Relaxed point defects in TiWB2 (Cmcm)

Each is one defect in a periodic cell, named by the atoms that it adds and removes. Nearby atoms may have rearranged, and its site needn't be the most stable one. Unless it was free, the lattice is the bulk crystal's, which may come from another functional.

Cu in place of one Ti atom (B40CuTi19W20), relaxed in r2SCAN:
80
Lattice="0 0 -9.9893 0 10.1968 0 8.0284 -5.0984 4.9946" pbc="T T T"
B 0.003 0.909 -9.643
Ti 1.608 -0.564 -8.739
W 1.621 2.308 -8.739
Cu 0.002 4.525 -8.74
W 0.003 7.361 -8.74
B 0.003 0.909 -7.836
B 3.218 0.901 -7.839
B 1.621 6.015 -7.829
B 1.623 4.204 -7.173
B 3.214 -0.888 -7.147
B 0.003 9.299 -7.144
W 0.003 2.807 -6.306
Ti 0.003 5.655 -6.277
W 4.818 -2.307 -6.243
Ti 1.609 0.567 -6.244
Ti 4.828 0.562 -6.235
W 3.217 2.791 -6.241
Ti 3.207 5.661 -6.249
W 1.61 7.894 -6.236
B 1.608 4.199 -5.351
B 3.208 -0.892 -5.348
B 6.412 -0.894 -5.312
B 4.821 4.211 -5.338
B 0.003 9.307 -5.342
B 6.414 0.916 -4.656
B 1.598 5.984 -4.654
B 0.003 0.905 -4.645
B 3.209 0.902 -4.646
B 4.816 5.999 -4.645
W 6.413 -2.791 -3.745
Ti 1.607 -0.562 -3.745
Ti 4.779 -0.571 -3.745
W 1.61 2.31 -3.745
W 4.818 2.302 -3.745
Ti 0.003 4.524 -3.745
Ti 3.211 4.533 -3.745
Ti 6.427 4.534 -3.745
W 0.003 7.407 -3.745
W 3.199 7.407 -3.745
B 0.003 0.905 -2.844
B 3.209 0.902 -2.844
B 6.414 0.917 -2.834
B 1.598 5.984 -2.835
B 4.816 5.999 -2.845
B 6.412 -0.894 -2.178
B 4.821 4.211 -2.152
B 3.208 -0.892 -2.142
B 1.608 4.199 -2.139
B 0.003 9.307 -2.148
Ti 4.828 0.562 -1.255
W 1.61 7.894 -1.254
W 4.818 -2.307 -1.246
Ti 1.609 0.567 -1.246
W 0.003 2.807 -1.183
W 3.217 2.791 -1.249
W 6.425 2.795 -1.241
Ti 0.003 5.655 -1.213
Ti 3.207 5.661 -1.241
Ti 6.425 5.665 -1.249
B 6.427 -0.899 -0.357
B 4.826 4.206 -0.353
B 3.214 -0.888 -0.343
B 1.623 4.204 -0.317
B 0.003 9.298 -0.345
B 3.218 0.901 0.349
B 6.437 0.885 0.34
B 1.621 6.015 0.339
B 4.826 6 0.348
W 6.424 -2.789 1.25
Ti 4.824 -0.565 1.25
W 4.835 2.309 1.25
Ti 3.255 4.528 1.25
Ti 6.428 4.536 1.25
W 3.217 7.401 1.25
B 6.437 0.885 2.159
B 4.826 6 2.151
B 6.426 -0.899 2.856
B 4.826 4.206 2.853
W 6.425 2.795 3.741
Ti 6.425 5.665 3.749

Cu in place of one W atom (B40CuTi20W19), relaxed in r2SCAN:
80
Lattice="0 0 -9.9893 0 10.1968 0 8.0284 -5.0984 4.9946" pbc="T T T"
B 0 0.871 -9.646
Ti 1.581 -0.624 -8.741
W 1.596 2.297 -8.741
Ti 0 4.56 -8.741
Cu 0 7.296 -8.741
B 0 0.871 -7.836
B 3.202 0.875 -7.844
B 1.605 6.001 -7.848
B 3.214 -0.901 -7.152
B 1.611 4.214 -7.15
B 0 9.353 -7.109
W 0 2.81 -6.255
W 4.819 -2.312 -6.242
Ti 1.603 0.571 -6.241
Ti 4.813 0.564 -6.242
W 3.209 2.786 -6.245
Ti 0 5.676 -6.249
Ti 3.215 5.663 -6.245
W 1.608 7.899 -6.227
B 3.209 -0.9 -5.343
B 6.418 -0.884 -5.337
B 1.606 4.212 -5.347
B 4.814 4.197 -5.335
B 0 9.302 -5.34
B 1.608 5.995 -4.65
B 0 0.919 -4.642
B 3.206 0.888 -4.649
B 6.423 0.903 -4.639
B 4.826 5.974 -4.642
W 6.433 -2.801 -3.746
Ti 1.603 -0.558 -3.746
Ti 4.815 -0.563 -3.746
W 1.609 2.314 -3.746
W 4.771 2.311 -3.746
Ti 0 4.532 -3.746
Ti 3.207 4.534 -3.746
Ti 6.448 4.474 -3.746
W 0 7.409 -3.746
W 3.204 7.409 -3.746
B 6.423 0.903 -2.853
B 0 0.919 -2.85
B 3.206 0.888 -2.843
B 1.608 5.995 -2.842
B 4.826 5.974 -2.85
B 6.418 -0.884 -2.155
B 4.814 4.197 -2.157
B 0 9.302 -2.152
B 3.209 -0.9 -2.149
B 1.606 4.212 -2.145
Ti 1.603 0.571 -1.251
W 1.608 7.899 -1.265
W 4.819 -2.312 -1.25
Ti 4.813 0.564 -1.25
W 0 2.81 -1.237
W 3.209 2.786 -1.247
W 6.421 2.8 -1.233
Ti 0 5.676 -1.243
Ti 3.215 5.663 -1.247
Ti 6.426 5.669 -1.246
B 6.422 -0.887 -0.352
B 0 9.353 -0.383
B 3.214 -0.901 -0.34
B 1.611 4.214 -0.342
B 4.82 4.199 -0.349
B 6.42 0.897 0.345
B 4.822 5.987 0.346
B 3.202 0.875 0.352
B 1.605 6.001 0.356
W 6.419 -2.785 1.249
Ti 4.822 -0.565 1.249
W 4.824 2.311 1.249
Ti 3.213 4.535 1.249
Ti 6.425 4.541 1.249
W 3.257 7.41 1.249
B 6.42 0.897 2.153
B 4.822 5.987 2.152
B 6.422 -0.887 2.85
B 4.82 4.199 2.846
W 6.421 2.8 3.73
Ti 6.426 5.669 3.743

Cu in place of one B atom (B39CuTi20W20), relaxed in r2SCAN:
80
Lattice="0 0 -9.9893 0 10.1968 0 8.0284 -5.0984 4.9946" pbc="T T T"
Cu 0 0.93 -9.7
Ti 1.639 -0.599 -8.727
W 1.689 2.356 -8.688
Ti 0 4.521 -8.738
W 0 7.397 -8.731
B 3.217 0.888 -7.834
B 1.607 5.995 -7.836
B 0 0.937 -7.731
B 3.221 -0.9 -7.136
B 1.604 4.212 -7.134
B 0 9.309 -7.141
W 4.819 -2.307 -6.246
Ti 1.617 0.558 -6.231
Ti 4.815 0.569 -6.242
W 0 2.798 -6.23
W 3.212 2.788 -6.238
Ti 0 5.671 -6.24
Ti 3.218 5.665 -6.242
W 1.61 7.891 -6.234
B 3.219 -0.898 -5.339
B 6.42 -0.895 -5.343
B 1.61 4.211 -5.338
B 4.809 4.202 -5.346
B 0 9.296 -5.333
B 1.61 5.997 -4.651
B 0 0.892 -4.642
B 3.217 0.894 -4.649
B 6.424 0.894 -4.649
B 4.824 5.987 -4.647
W 1.611 2.308 -3.753
Ti 0 4.542 -3.756
W 0 7.405 -3.753
W 6.339 -2.743 -3.693
Ti 1.615 -0.566 -3.749
Ti 4.818 -0.56 -3.745
W 4.816 2.307 -3.744
Ti 3.215 4.535 -3.747
Ti 6.389 4.499 -3.732
W 3.214 7.402 -3.75
B 3.223 0.899 -2.859
B 0 0.895 -2.832
B 6.421 0.896 -2.841
B 1.608 5.993 -2.847
B 4.811 5.986 -2.839
B 3.227 -0.909 -2.156
B 1.619 4.221 -2.158
B 0 9.275 -2.168
B 6.424 -0.886 -2.139
B 4.808 4.198 -2.142
Ti 1.666 0.546 -1.293
W 3.21 2.792 -1.252
W 0 2.856 -1.34
Ti 0 5.673 -1.251
W 1.617 7.884 -1.259
W 4.816 -2.31 -1.244
Ti 4.811 0.567 -1.248
W 6.418 2.793 -1.24
Ti 3.213 5.667 -1.247
Ti 6.411 5.657 -1.236
B 3.219 -0.896 -0.352
B 0 9.186 -0.363
B 6.418 -0.887 -0.343
B 1.608 4.203 -0.349
B 4.809 4.201 -0.344
B 3.204 0.888 0.347
B 6.419 0.898 0.343
B 1.605 5.993 0.346
B 4.812 5.992 0.346
W 6.417 -2.79 1.242
Ti 4.813 -0.563 1.247
W 4.815 2.304 1.245
Ti 3.21 4.539 1.25
Ti 6.414 4.532 1.246
W 3.212 7.406 1.251
B 6.42 0.895 2.147
B 4.805 5.998 2.136
B 6.409 -0.878 2.837
B 4.801 4.19 2.839
W 6.411 2.786 3.736
Ti 6.362 5.645 3.701
